Relaxed point defects in CaMg2As2 (P-3m1)

Each is one defect in a periodic cell, named by the atoms that it adds and removes. Nearby atoms may have rearranged, and its site needn't be the most stable one. Unless it was free, the lattice is the bulk crystal's, which may come from another functional.

One interstitial As atom (As21Ca10Mg20, charge -1), relaxed in r2SCAN+rVV10:
51
Lattice="6.5025 -3.7542 7.0863 8.67 0 -7.0863 4.335 7.5084 7.0863" pbc="T T T"
Mg 10.863 -1.314 -4.4
Mg 6.622 1.179 -2.669
Mg 10.83 1.254 -2.462
As 10.858 -1.277 -1.694
As 8.669 2.513 -1.692
Ca 4.554 -0.425 0.02
Ca 8.651 -0.013 0.022
Ca 13.04 0.036 -0.011
Ca 0.154 0.067 0.022
Ca 10.865 3.763 -0.014
As 13.042 -2.518 1.689
As 10.834 1.305 1.704
As 8.649 5.015 1.728
As 8.674 -2.505 1.801
As 6.537 1.184 1.787
As 13.04 4.998 1.772
As 15.107 1.31 1.887
As 1.961 1.146 2.066
Mg 10.874 -1.239 2.417
Mg 4.247 2.458 2.447
Mg 8.647 2.506 2.514
Mg 10.861 6.239 2.507
Mg 12.965 2.534 2.616
Mg 6.554 -1.293 2.692
Mg 15.108 -1.196 2.663
Mg 6.477 1.286 4.426
Mg 10.826 1.362 4.41
Mg 8.681 5.023 4.39
Mg 4.366 4.995 4.497
Mg 13.058 4.999 4.495
Mg 15.144 1.263 4.597
Mg 8.819 -2.426 4.655
As 11.16 -1.087 4.933
As 8.658 2.581 5.244
As 10.899 6.204 5.229
As 6.499 -1.194 5.333
As 4.356 2.517 5.295
As 12.985 2.536 5.338
As 6.542 6.213 5.298
As 17.362 2.493 5.383
As 9.869 -1.811 7.014
Ca 12.838 -0.08 7.08
Ca 8.429 0.407 7.131
Ca 10.865 3.73 7.109
Ca 15.156 3.745 7.107
Ca 6.489 3.784 7.09
As 10.815 1.323 8.913
As 8.693 4.923 8.972
Mg 12.992 2.533 9.704
Mg 8.661 2.484 9.814
Mg 8.703 5.007 11.685

One interstitial As atom (As21Ca10Mg20, charge -3), relaxed in r2SCAN+rVV10:
51
Lattice="6.5025 -3.7542 7.0863 8.67 0 -7.0863 4.335 7.5084 7.0863" pbc="T T T"
Ca 8.682 -0.01 -6.882
Mg 10.789 -1.234 -4.47
As 8.675 0.001 -3.575
Mg 6.57 1.232 -2.629
Mg 10.783 1.21 -2.637
As 11.03 -1.363 -1.7
As 8.664 2.719 -1.61
Ca 8.67 0.008 -0.198
Ca 4.345 0.001 -0.005
Ca 12.993 -0.045 -0.015
Ca 10.843 3.751 -0.003
As 2.361 1.344 1.603
As 13.022 4.776 1.608
As 12.812 -2.386 1.69
As 10.803 1.263 1.748
As 8.626 -2.511 1.772
As 6.561 1.243 1.754
As 15.212 1.194 1.798
As 8.677 5.049 1.836
Mg 6.494 -1.258 2.574
Mg 15.181 -1.328 2.62
Mg 10.756 -1.211 2.554
Mg 13.012 2.429 2.555
Mg 4.401 2.507 2.553
Mg 8.683 2.526 2.56
Mg 10.893 6.299 2.626
Mg 13.008 5.086 4.445
Mg 8.688 -2.498 4.511
Mg 6.518 1.23 4.465
Mg 10.843 1.256 4.459
Mg 15.177 1.315 4.527
Mg 4.333 4.983 4.521
Mg 8.618 5.003 4.529
As 4.336 2.458 5.243
As 6.554 -1.244 5.31
As 10.875 -1.237 5.26
As 8.671 2.473 5.293
As 17.383 2.49 5.336
As 12.978 2.556 5.281
As 6.457 6.264 5.329
As 10.667 6.166 5.473
Ca 8.722 -0.006 7.079
Ca 13.02 0.058 7.08
Ca 6.496 3.693 7.086
Ca 10.8 3.76 7.085
Ca 15.188 3.801 7.093
As 10.847 1.283 8.874
As 8.646 4.989 8.905
Mg 8.674 2.497 9.711
Mg 12.999 2.524 9.704
Mg 8.757 4.965 11.617

One interstitial As atom (As21Ca10Mg20, charge -2, atomic moments summing to 0.5 μB), relaxed in r2SCAN+rVV10:
51
Lattice="6.5025 -3.7542 7.0863 8.67 0 -7.0863 4.335 7.5084 7.0863" pbc="T T T"
Ca 8.691 -0.015 -6.965
Mg 10.77 -1.225 -4.551
As 8.664 0.006 -3.573
Mg 10.805 1.289 -2.65
Mg 6.582 1.223 -2.544
As 10.905 -1.285 -1.729
As 8.676 2.721 -1.611
Ca 8.661 0.013 -0.118
Ca 4.343 -0.001 -0.003
Ca 13.016 -0.008 -0.019
Ca 10.845 3.754 -0.002
As 2.362 1.354 1.608
As 13.013 4.777 1.609
As 12.939 -2.466 1.713
As 8.659 -2.509 1.777
As 6.562 1.244 1.753
As 10.824 1.228 1.754
As 15.208 1.209 1.789
As 8.662 5.031 1.831
Mg 6.498 -1.262 2.572
Mg 10.822 -1.253 2.584
Mg 15.239 -1.28 2.628
Mg 13.012 2.424 2.562
Mg 4.415 2.518 2.551
Mg 8.694 2.507 2.568
Mg 10.872 6.215 2.636
Mg 12.949 5.04 4.443
Mg 8.684 -2.494 4.51
Mg 6.525 1.23 4.46
Mg 10.848 1.244 4.464
Mg 15.178 1.322 4.521
Mg 4.323 5 4.514
Mg 8.605 4.992 4.53
As 4.351 2.475 5.246
As 6.524 -1.247 5.305
As 10.879 -1.247 5.271
As 8.677 2.469 5.295
As 12.983 2.543 5.289
As 17.364 2.525 5.328
As 6.456 6.264 5.329
As 10.662 6.154 5.473
Ca 8.718 0.003 7.076
Ca 13.023 0.056 7.088
Ca 6.494 3.696 7.078
Ca 10.803 3.749 7.09
Ca 15.166 3.765 7.094
As 10.842 1.285 8.873
As 8.641 4.999 8.895
Mg 8.671 2.509 9.705
Mg 12.993 2.523 9.708
Mg 8.693 5.007 11.584

As in place of one Ca atom (As21Ca9Mg20, charge +1), loosely relaxed in r2SCAN+rVV10:
50
Lattice="6.5025 -3.7542 7.0863 8.67 0 -7.0863 4.335 7.5084 7.0863" pbc="T T T"
Mg 10.823 -1.21 -4.549
Mg 6.537 1.231 -2.606
Mg 10.85 1.258 -2.63
As 10.815 -1.242 -1.795
As 8.671 2.501 -1.796
Ca 4.338 0.006 0.012
Ca 8.657 -0.005 0.006
Ca 12.995 0.009 -0.027
Ca 6.494 3.736 0.008
Ca 10.802 3.699 0
As 12.641 7.258 -0.019
As 13.057 -2.571 1.671
As 2.188 1.258 1.742
As 12.965 5.092 1.669
As 8.653 -2.514 1.791
As 6.507 1.23 1.787
As 10.838 1.234 1.763
As 15.199 1.283 1.817
As 8.632 4.994 1.774
Mg 15.208 -1.284 2.531
Mg 12.991 2.496 2.548
Mg 6.497 -1.265 2.624
Mg 10.802 -1.269 2.576
Mg 4.342 2.485 2.602
Mg 8.66 2.483 2.608
Mg 10.765 6.231 2.608
Mg 6.502 1.24 4.511
Mg 10.848 1.245 4.477
Mg 15.115 1.222 4.494
Mg 4.371 4.974 4.499
Mg 8.638 4.982 4.506
Mg 12.988 5.073 4.475
Mg 8.64 -2.517 4.552
As 10.87 -1.27 5.263
As 4.338 2.494 5.338
As 8.682 2.483 5.322
As 13.005 2.558 5.251
As 10.809 6.258 5.3
As 6.481 -1.285 5.378
As 17.402 2.543 5.409
As 6.46 6.265 5.38
Ca 8.687 -0.015 7.09
Ca 6.529 3.749 7.076
Ca 10.839 3.76 7.083
Ca 15.099 3.77 7.087
As 10.843 1.241 8.865
As 8.664 5.005 8.872
Mg 8.721 2.526 9.651
Mg 12.982 2.507 9.711
Mg 8.656 5.055 11.575

As in place of one Ca atom (As21Ca9Mg20, charge -3), relaxed in r2SCAN+rVV10:
50
Lattice="6.5025 -3.7542 7.0863 8.67 0 -7.0863 4.335 7.5084 7.0863" pbc="T T T"
Mg 6.441 1.251 -2.613
Mg 10.894 1.196 -2.46
As 8.66 2.427 -1.816
As 10.791 -1.34 -1.742
Ca 8.648 -0.05 -0.021
Ca 13.085 -0.148 0.018
Ca 4.174 0.025 -0.017
Ca 10.855 3.765 -0.02
As 6.527 1.298 1.717
As 8.719 4.985 1.708
As 8.574 -2.533 1.806
As 10.839 1.189 1.751
As 15.156 1.196 1.752
As 12.997 4.903 1.802
As 12.811 -2.49 1.854
As 2.466 1.146 2.079
Mg 15.203 -1.449 2.4
Mg 6.401 -1.228 2.485
Mg 8.712 2.481 2.537
Mg 10.92 6.297 2.48
Mg 13.004 2.44 2.581
Mg 15.117 6.18 2.59
Mg 10.691 -1.305 2.664
Mg 4.43 2.608 2.668
Mg 15.155 1.149 4.435
Mg 6.511 1.354 4.442
Mg 8.751 4.972 4.413
Mg 10.844 1.205 4.482
Mg 12.969 4.936 4.476
Mg 4.331 5.138 4.616
Mg 8.478 -2.558 4.716
As 6.277 -1.082 5.042
As 6.623 6.121 5.225
As 10.792 -1.259 5.342
As 12.994 2.434 5.319
As 8.714 2.492 5.262
As 17.236 2.451 5.273
As 10.841 6.246 5.3
As 4.357 2.569 5.364
As 7.319 -2.452 7.144
Ca 8.665 -0.008 7.095
Ca 12.995 -0.02 7.065
Ca 10.819 3.726 7.09
Ca 15.173 3.733 7.091
Ca 6.498 3.755 7.072
As 8.616 4.925 8.813
As 10.852 1.286 8.886
Mg 8.626 2.444 9.688
Mg 13.051 2.475 9.697
Mg 8.63 4.929 11.574

As in place of one Ca atom (As21Ca9Mg20, charge -2, atomic moments summing to 0.5 μB), relaxed in r2SCAN+rVV10:
50
Lattice="6.5025 -3.7542 7.0863 8.67 0 -7.0863 4.335 7.5084 7.0863" pbc="T T T"
Mg 6.424 1.241 -2.611
Mg 10.848 1.238 -2.486
As 10.804 -1.297 -1.772
As 8.633 2.439 -1.806
Ca 13.019 -0.103 0.022
Ca 4.221 -0.008 -0.022
Ca 8.647 -0.046 -0.023
Ca 6.497 3.736 -0.02
Ca 10.848 3.769 -0.016
As 15.16 1.176 1.741
As 6.516 1.271 1.748
As 8.718 4.977 1.709
As 8.592 -2.546 1.802
As 12.804 -2.491 1.848
As 10.832 1.199 1.758
As 13.007 4.914 1.788
As 2.406 1.222 1.998
Mg 15.139 -1.435 2.435
Mg 6.452 -1.248 2.52
Mg 8.706 2.478 2.548
Mg 10.915 6.291 2.483
Mg 13.007 2.445 2.581
Mg 15.12 6.2 2.576
Mg 10.696 -1.294 2.662
Mg 4.439 2.613 2.655
Mg 15.159 1.163 4.442
Mg 8.761 4.961 4.412
Mg 10.846 1.208 4.487
Mg 6.513 1.368 4.464
Mg 12.98 4.944 4.465
Mg 4.327 5.128 4.603
Mg 8.536 -2.597 4.661
As 6.35 -1.085 5.138
As 6.626 6.099 5.221
As 13 2.443 5.314
As 8.714 2.485 5.285
As 17.248 2.465 5.278
As 4.337 2.554 5.344
As 10.849 6.242 5.298
As 10.778 -1.268 5.354
As 7.267 -2.607 7.108
Ca 8.674 -0.005 7.09
Ca 10.832 3.734 7.09
Ca 15.175 3.735 7.086
Ca 6.506 3.759 7.079
As 10.843 1.283 8.872
As 8.636 4.958 8.851
Mg 8.626 2.452 9.693
Mg 13.052 2.453 9.686
Mg 8.643 4.944 11.598

Ca in place of one As atom (As19Ca11Mg20, charge +1, atomic moments summing to 0.6 μB), relaxed in r2SCAN+rVV10:
50
Lattice="6.5025 -3.7542 7.0863 8.67 0 -7.0863 4.335 7.5084 7.0863" pbc="T T T"
Mg 10.903 -1.204 -4.5
Mg 6.575 1.316 -2.546
Mg 10.778 1.303 -2.544
As 10.87 -1.29 -1.812
Ca 8.679 2.502 -0.271
Ca 8.669 -0.471 -0.059
Ca 4.343 0.011 -0.068
Ca 13.018 -0.008 -0.051
Ca 11.249 3.986 -0.044
As 6.573 1.287 1.628
As 10.752 1.288 1.619
As 8.683 4.908 1.625
As 8.686 -2.606 1.767
As 13.027 -2.492 1.76
As 15.149 1.226 1.769
As 2.176 1.273 1.759
As 13.091 5.055 1.77
Mg 6.515 -1.25 2.543
Mg 10.848 -1.27 2.545
Mg 13.006 2.493 2.547
Mg 15.184 -1.261 2.647
Mg 4.339 2.496 2.562
Mg 10.836 6.275 2.552
Mg 8.649 2.504 2.721
Mg 10.8 1.269 4.402
Mg 4.354 5.034 4.436
Mg 13.018 4.998 4.411
Mg 8.653 -2.525 4.45
Mg 15.16 1.149 4.537
Mg 6.516 1.252 4.464
Mg 8.675 4.991 4.469
As 6.512 -1.233 5.243
As 10.772 -1.226 5.228
As 4.396 2.513 5.249
As 12.956 2.528 5.231
As 10.816 6.228 5.228
As 8.663 2.5 5.321
As 17.372 2.534 5.28
As 6.523 6.244 5.261
Ca 12.586 0.221 7.009
Ca 15.201 3.708 7.012
Ca 10.804 3.755 7.05
Ca 6.536 -3.694 7.061
Ca 8.612 -0.019 7.071
Ca 6.539 3.768 7.066
As 8.689 5.023 8.816
As 10.756 1.281 8.866
Mg 13.019 2.43 9.644
Mg 8.6 2.526 9.68
Mg 8.704 5.01 11.537

Ca in place of one As atom (As19Ca11Mg20, charge +3), relaxed in r2SCAN+rVV10:
50
Lattice="6.5025 -3.7542 7.0863 8.67 0 -7.0863 4.335 7.5084 7.0863" pbc="T T T"
Mg 10.911 -1.218 -4.512
Mg 6.439 1.225 -2.71
Mg 10.899 1.238 -2.671
As 10.84 -1.249 -1.797
Ca 8.658 2.477 -0.24
Ca 13.017 -0.004 -0.054
Ca 8.663 -0.555 0.034
Ca 4.351 -0.001 -0.049
Ca 11.302 4.017 0.022
As 6.585 1.289 1.605
As 10.726 1.305 1.585
As 8.676 4.887 1.595
As 13.019 -2.501 1.728
As 8.694 -2.638 1.81
As 15.146 1.234 1.753
As 2.182 1.278 1.75
As 13.11 5.055 1.793
Mg 10.838 -1.247 2.524
Mg 4.352 2.514 2.549
Mg 12.984 2.491 2.526
Mg 10.847 6.245 2.528
Mg 6.52 -1.262 2.574
Mg 15.174 -1.258 2.57
Mg 8.637 2.511 2.737
Mg 10.793 1.271 4.398
Mg 15.161 1.292 4.408
Mg 4.344 5.044 4.449
Mg 13.04 4.989 4.413
Mg 8.681 -2.53 4.477
Mg 6.506 1.246 4.479
Mg 8.68 5.005 4.485
As 10.844 -1.216 5.234
As 12.969 2.491 5.236
As 10.849 6.26 5.231
As 6.522 -1.243 5.258
As 4.357 2.52 5.26
As 8.666 2.513 5.328
As 17.34 2.501 5.294
As 6.526 6.24 5.28
Ca 15.184 3.699 7.037
Ca 6.553 -3.707 7.058
Ca 8.622 0 7.073
Ca 12.531 0.279 7.104
Ca 10.793 3.749 7.083
Ca 6.554 3.787 7.073
As 8.696 5.032 8.83
As 10.735 1.298 8.9
Mg 13.019 2.414 9.683
Mg 8.606 2.552 9.669
Mg 8.692 5.016 11.55

Ca in place of one As atom (As19Ca11Mg20, charge +5), relaxed in r2SCAN+rVV10:
50
Lattice="6.5025 -3.7542 7.0863 8.67 0 -7.0863 4.335 7.5084 7.0863" pbc="T T T"
Mg 10.897 -1.269 -4.527
Mg 6.155 1.048 -2.778
Mg 11.185 1.078 -2.749
As 10.823 -1.253 -1.775
Ca 8.648 2.462 -0.204
Ca 0.059 0.001 -0.049
Ca 4.356 -0.021 -0.015
Ca 12.987 0.01 -0.048
Ca 11.317 4.019 0.03
Ca 8.633 -0.586 0.072
As 6.593 1.292 1.587
As 10.696 1.317 1.552
As 8.671 4.872 1.565
As 8.695 -2.642 1.846
As 13 -2.517 1.762
As 15.14 1.242 1.788
As 2.2 1.266 1.781
As 13.115 5.035 1.793
Mg 15.172 -1.267 2.305
Mg 10.804 -1.197 2.514
Mg 12.921 2.484 2.5
Mg 4.391 2.555 2.533
Mg 10.861 6.181 2.508
Mg 6.53 -1.264 2.607
Mg 8.618 2.522 2.75
Mg 15.146 1.638 4.34
Mg 10.774 1.282 4.392
Mg 13.044 4.986 4.407
Mg 4.36 5.062 4.444
Mg 8.685 -2.53 4.502
Mg 6.523 1.236 4.5
Mg 8.678 4.996 4.505
As 12.932 2.494 5.244
As 10.864 6.224 5.247
As 6.523 -1.238 5.312
As 10.854 -1.188 5.255
As 4.373 2.54 5.271
As 8.665 2.511 5.336
As 17.34 2.509 5.309
As 6.54 6.243 5.3
Ca 8.657 0.032 7.06
Ca 12.528 0.304 7.136
Ca 15.165 3.7 7.086
Ca 6.571 3.798 7.077
Ca 10.795 3.753 7.108
As 10.746 1.313 8.91
As 8.707 5.037 8.85
Mg 13.032 2.417 9.704
Mg 8.653 2.567 9.655
Mg 8.708 5.034 11.558

Ca in place of one As atom (As19Ca11Mg20, charge -1), relaxed in r2SCAN+rVV10:
50
Lattice="6.5025 -3.7542 7.0863 8.67 0 -7.0863 4.335 7.5084 7.0863" pbc="T T T"
Mg 10.891 -1.204 -4.506
Mg 6.605 1.38 -2.451
Mg 10.744 1.301 -2.449
As 10.891 -1.341 -1.83
Ca 8.67 2.504 -0.229
Ca 8.687 -0.374 -0.121
Ca 4.37 0.048 -0.077
Ca 12.997 -0.004 -0.054
Ca 11.173 3.94 -0.103
As 10.755 1.278 1.644
As 8.684 -2.583 1.739
As 6.57 1.291 1.658
As 8.692 4.92 1.653
As 13.073 5.046 1.744
As 13.035 -2.484 1.763
As 15.153 1.202 1.773
As 2.165 1.266 1.75
Mg 10.85 -1.277 2.545
Mg 6.517 -1.242 2.525
Mg 13.014 2.489 2.549
Mg 4.329 2.491 2.553
Mg 10.837 6.288 2.552
Mg 8.655 2.51 2.729
Mg 15.19 -1.277 2.76
Mg 8.624 -2.521 4.436
Mg 10.791 1.28 4.409
Mg 4.38 5.035 4.429
Mg 13 5.001 4.403
Mg 6.518 1.257 4.464
Mg 8.694 4.988 4.463
Mg 15.134 1.082 4.637
As 6.496 -1.228 5.242
As 10.709 -1.215 5.218
As 4.425 2.522 5.232
As 12.926 2.554 5.217
As 10.819 6.214 5.218
As 8.653 2.503 5.331
As 17.415 2.546 5.256
As 6.543 6.251 5.251
Ca 12.654 0.175 6.942
Ca 15.21 3.69 6.988
Ca 10.822 3.771 7.029
Ca 6.518 -3.699 7.055
Ca 8.618 -0.036 7.069
Ca 6.521 3.749 7.067
As 10.778 1.281 8.842
As 8.686 5.021 8.801
Mg 13.028 2.442 9.621
Mg 8.602 2.502 9.679
Mg 8.718 4.998 11.521

Ca in place of one As atom (As19Ca11Mg20, charge +2, atomic moments summing to 0.3 μB), relaxed in r2SCAN+rVV10:
50
Lattice="6.5025 -3.7542 7.0863 8.67 0 -7.0863 4.335 7.5084 7.0863" pbc="T T T"
Mg 10.926 -1.228 -4.507
Mg 6.505 1.266 -2.692
Mg 10.79 1.202 -2.587
As 10.895 -1.324 -1.808
Ca 8.643 2.483 -0.285
Ca 4.35 0.008 -0.051
Ca 13.02 -0.009 -0.059
Ca 8.727 -0.515 -0.023
Ca 11.272 3.997 0.009
As 6.577 1.292 1.61
As 10.738 1.303 1.599
As 8.682 4.905 1.616
As 13.029 -2.494 1.726
As 8.702 -2.615 1.794
As 15.135 1.225 1.773
As 2.178 1.264 1.76
As 13.104 5.062 1.778
Mg 10.853 -1.245 2.528
Mg 12.987 2.504 2.541
Mg 10.845 6.263 2.53
Mg 6.531 -1.254 2.555
Mg 15.188 -1.261 2.613
Mg 4.331 2.503 2.554
Mg 8.637 2.513 2.722
Mg 10.788 1.283 4.399
Mg 13.031 5.02 4.407
Mg 8.693 -2.525 4.467
Mg 15.079 1.209 4.512
Mg 6.496 1.251 4.469
Mg 4.341 5.031 4.45
Mg 8.688 5.01 4.478
As 6.537 -1.242 5.249
As 10.851 -1.212 5.233
As 12.917 2.566 5.229
As 10.847 6.282 5.233
As 4.34 2.502 5.253
As 8.653 2.516 5.322
As 17.333 2.486 5.295
As 6.526 6.24 5.274
Ca 15.184 3.701 7.018
Ca 6.554 -3.709 7.059
Ca 8.621 -0.007 7.084
Ca 12.585 0.311 7.052
Ca 6.54 3.771 7.075
Ca 10.8 3.762 7.07
As 8.705 5.015 8.823
As 10.745 1.293 8.889
Mg 13.019 2.43 9.675
Mg 8.587 2.521 9.689
Mg 8.724 4.983 11.544

Ca in place of one As atom (As19Ca11Mg20, charge +4, atomic moments summing to 0.2 μB), loosely relaxed in r2SCAN+rVV10:
50
Lattice="6.5025 -3.7542 7.0863 8.67 0 -7.0863 4.335 7.5084 7.0863" pbc="T T T"
Mg 10.906 -1.243 -4.521
Mg 6.296 1.136 -2.75
Mg 11.042 1.159 -2.712
As 10.832 -1.25 -1.788
Ca 8.652 2.466 -0.21
Ca 13.005 0.002 -0.054
Ca 4.353 -0.012 -0.033
Ca 11.308 4.019 0.025
Ca 8.65 -0.576 0.055
As 6.589 1.289 1.597
As 10.713 1.308 1.571
As 8.672 4.882 1.58
As 13.011 -2.508 1.742
As 8.694 -2.641 1.826
As 15.142 1.24 1.77
As 2.19 1.273 1.765
As 13.111 5.048 1.792
Mg 15.173 -1.26 2.449
Mg 10.82 -1.226 2.518
Mg 4.371 2.534 2.54
Mg 12.953 2.49 2.513
Mg 10.852 6.213 2.517
Mg 6.524 -1.266 2.59
Mg 8.629 2.517 2.746
Mg 10.784 1.276 4.398
Mg 15.157 1.462 4.373
Mg 13.043 4.988 4.41
Mg 4.351 5.054 4.447
Mg 8.683 -2.532 4.487
Mg 6.514 1.241 4.487
Mg 8.678 5.001 4.497
As 10.847 -1.202 5.245
As 12.952 2.491 5.238
As 10.857 6.241 5.238
As 6.525 -1.241 5.282
As 4.366 2.532 5.265
As 8.666 2.512 5.333
As 17.341 2.508 5.302
As 6.532 6.241 5.291
Ca 6.558 -3.727 7.047
Ca 8.636 0.016 7.068
Ca 12.529 0.293 7.121
Ca 10.796 3.75 7.096
Ca 15.172 3.703 7.06
Ca 6.561 3.794 7.074
As 8.701 5.034 8.837
As 10.739 1.305 8.905
Mg 13.024 2.416 9.694
Mg 8.628 2.561 9.663
Mg 8.7 5.027 11.552

Mg in place of one As atom (As19Ca10Mg21, charge +3), relaxed in r2SCAN+rVV10:
50
Lattice="6.5025 -3.7542 7.0863 8.67 0 -7.0863 4.335 7.5084 7.0863" pbc="T T T"
Mg 10.901 -1.227 -4.499
Mg 6.472 1.245 -2.62
Mg 10.877 1.244 -2.589
As 10.845 -1.258 -1.793
Ca 4.337 -0.01 -0.057
Ca 13.01 0.001 -0.064
Mg 8.666 2.492 -0.145
Ca 8.663 -0.478 0.005
Ca 11.245 3.983 0.011
As 6.594 1.294 1.572
As 10.716 1.313 1.567
As 8.685 4.88 1.572
As 8.692 -2.618 1.783
As 13.019 -2.496 1.775
As 15.147 1.227 1.806
As 2.178 1.277 1.799
As 13.101 5.047 1.781
Mg 15.174 -1.261 2.418
Mg 10.825 -1.244 2.526
Mg 4.358 2.52 2.549
Mg 12.975 2.496 2.531
Mg 10.853 6.24 2.532
Mg 6.529 -1.26 2.554
Mg 8.638 2.51 2.713
Mg 10.781 1.277 4.409
Mg 4.345 5.04 4.444
Mg 13.035 4.986 4.419
Mg 8.678 -2.531 4.455
Mg 6.513 1.248 4.475
Mg 15.162 1.27 4.492
Mg 8.675 4.997 4.474
As 10.829 -1.214 5.231
As 12.962 2.489 5.235
As 10.84 6.254 5.222
As 6.525 -1.241 5.256
As 4.366 2.517 5.261
As 8.656 2.515 5.325
As 17.344 2.508 5.298
As 6.527 6.24 5.263
Ca 6.554 -3.739 7.044
Ca 15.177 3.718 7.034
Ca 8.646 0.01 7.061
Ca 12.592 0.231 7.08
Ca 6.544 3.79 7.072
Ca 10.803 3.751 7.077
As 8.693 5.03 8.829
As 10.75 1.289 8.881
Mg 13.017 2.422 9.652
Mg 8.62 2.544 9.679
Mg 8.699 5.018 11.543

Mg in place of one As atom (As19Ca10Mg21, charge -1, atomic moments summing to 0.5 μB), relaxed in r2SCAN+rVV10:
50
Lattice="6.5025 -3.7542 7.0863 8.67 0 -7.0863 4.335 7.5084 7.0863" pbc="T T T"
Mg 10.866 -1.263 -4.501
Mg 6.47 1.224 -2.613
Mg 10.848 1.171 -2.586
As 10.891 -1.332 -1.782
Mg 8.679 2.52 -1.506
Ca 8.696 -0.143 0.002
Ca 4.345 0.002 -0.019
Ca 13.025 -0.004 -0.013
Ca 10.946 3.83 0.017
As 13.011 -2.505 1.743
As 2.185 1.23 1.726
As 6.493 1.244 1.74
As 10.859 1.239 1.743
As 8.67 -2.525 1.783
As 15.173 1.248 1.759
As 8.667 5.03 1.764
As 13.028 5.02 1.772
Mg 8.671 2.505 2.471
Mg 10.851 -1.255 2.588
Mg 6.5 -1.245 2.583
Mg 4.322 2.484 2.586
Mg 13.012 2.501 2.595
Mg 10.831 6.266 2.586
Mg 15.196 -1.27 2.656
Mg 10.828 1.271 4.448
Mg 8.668 -2.502 4.492
Mg 6.517 1.267 4.456
Mg 4.341 5.001 4.488
Mg 8.673 4.997 4.464
Mg 12.998 5.043 4.47
Mg 15.127 1.301 4.555
As 6.517 -1.232 5.294
As 10.81 -1.234 5.295
As 4.361 2.498 5.291
As 8.67 2.504 5.261
As 17.379 2.528 5.312
As 12.938 2.588 5.295
As 10.816 6.237 5.303
As 6.508 6.252 5.309
Ca 6.513 -3.734 7.082
Ca 8.653 0.004 7.071
Ca 12.899 0.116 7.092
Ca 6.52 3.734 7.063
Ca 15.186 3.739 7.063
Ca 10.81 3.756 7.059
As 8.683 4.992 8.846
As 10.813 1.258 8.872
Mg 8.645 2.491 9.699
Mg 13.007 2.497 9.691
Mg 8.715 4.992 11.575

Mg in place of one As atom (As19Ca10Mg21, charge -3), relaxed in r2SCAN+rVV10:
50
Lattice="6.5025 -3.7542 7.0863 8.67 0 -7.0863 4.335 7.5084 7.0863" pbc="T T T"
Mg 10.85 -1.229 -4.487
Mg 6.511 1.29 -2.513
Mg 10.834 1.272 -2.53
As 10.878 -1.307 -1.792
Mg 8.675 2.509 -1.421
Ca 15.169 -3.724 0.01
Ca 8.675 -0.099 -0.03
Ca 4.328 0.01 -0.018
Ca 13.03 -0.01 -0.002
Ca 10.953 3.801 -0.024
As 13.015 -2.507 1.726
As 2.165 1.243 1.73
As 15.186 1.264 1.707
As 8.652 -2.519 1.788
As 6.459 1.223 1.765
As 10.913 1.201 1.771
As 13.018 5.022 1.788
As 8.667 5.055 1.765
Mg 8.689 2.492 2.344
Mg 10.866 -1.29 2.607
Mg 6.477 -1.243 2.58
Mg 4.313 2.471 2.597
Mg 13.045 2.485 2.604
Mg 10.812 6.295 2.606
Mg 15.166 -1.234 2.754
Mg 10.856 1.249 4.44
Mg 6.534 1.265 4.446
Mg 8.674 4.983 4.44
Mg 8.632 -2.509 4.491
Mg 4.346 5.004 4.481
Mg 12.987 5.034 4.484
Mg 15.176 1.221 4.553
As 8.688 2.488 5.22
As 10.737 -1.253 5.305
As 6.492 -1.23 5.295
As 4.419 2.518 5.286
As 12.973 2.568 5.291
As 17.402 2.551 5.295
As 6.507 6.246 5.304
As 10.796 6.212 5.303
Ca 6.528 3.736 7.048
Ca 10.82 3.754 7.034
Ca 8.644 -0.008 7.061
Ca 12.909 0.05 7.05
Ca 15.194 3.739 7.052
As 8.667 4.996 8.843
As 10.818 1.259 8.866
Mg 8.644 2.487 9.688
Mg 13.016 2.498 9.677
Mg 8.696 5.006 11.575

Mg in place of one As atom (As19Ca10Mg21, charge -2, atomic moments summing to 0.3 μB), relaxed in r2SCAN+rVV10:
50
Lattice="6.5025 -3.7542 7.0863 8.67 0 -7.0863 4.335 7.5084 7.0863" pbc="T T T"
Mg 10.864 -1.253 -4.496
Mg 6.513 1.243 -2.598
Mg 10.809 1.194 -2.576
As 10.89 -1.327 -1.785
Mg 8.678 2.518 -1.426
Ca 8.701 -0.132 0.01
Ca 4.341 0.003 -0.01
Ca 13.032 -0.009 -0.004
Ca 10.936 3.82 0.015
As 13.024 -2.506 1.733
As 2.173 1.234 1.724
As 15.178 1.275 1.702
As 8.665 -2.524 1.796
As 6.459 1.228 1.761
As 10.899 1.213 1.764
As 13.025 5.021 1.784
As 8.666 5.061 1.777
Mg 8.675 2.5 2.358
Mg 10.872 -1.274 2.596
Mg 6.49 -1.245 2.587
Mg 4.306 2.474 2.597
Mg 13.028 2.495 2.596
Mg 10.827 6.281 2.594
Mg 15.19 -1.224 2.694
Mg 6.51 1.268 4.45
Mg 10.837 1.267 4.437
Mg 8.67 -2.504 4.496
Mg 15.129 1.251 4.531
Mg 4.332 5.001 4.489
Mg 8.677 4.999 4.452
Mg 12.997 5.038 4.478
As 8.673 2.504 5.226
As 6.517 -1.235 5.298
As 10.814 -1.242 5.297
As 4.348 2.501 5.289
As 17.37 2.524 5.303
As 12.951 2.579 5.292
As 10.821 6.238 5.309
As 6.503 6.25 5.313
Ca 6.522 3.736 7.045
Ca 10.812 3.753 7.049
Ca 6.504 -3.729 7.094
Ca 8.65 0.009 7.062
Ca 12.912 0.099 7.088
Ca 15.188 3.733 7.062
As 8.678 4.992 8.846
As 10.814 1.259 8.876
Mg 8.638 2.488 9.689
Mg 13.009 2.499 9.696
Mg 8.711 4.992 11.578
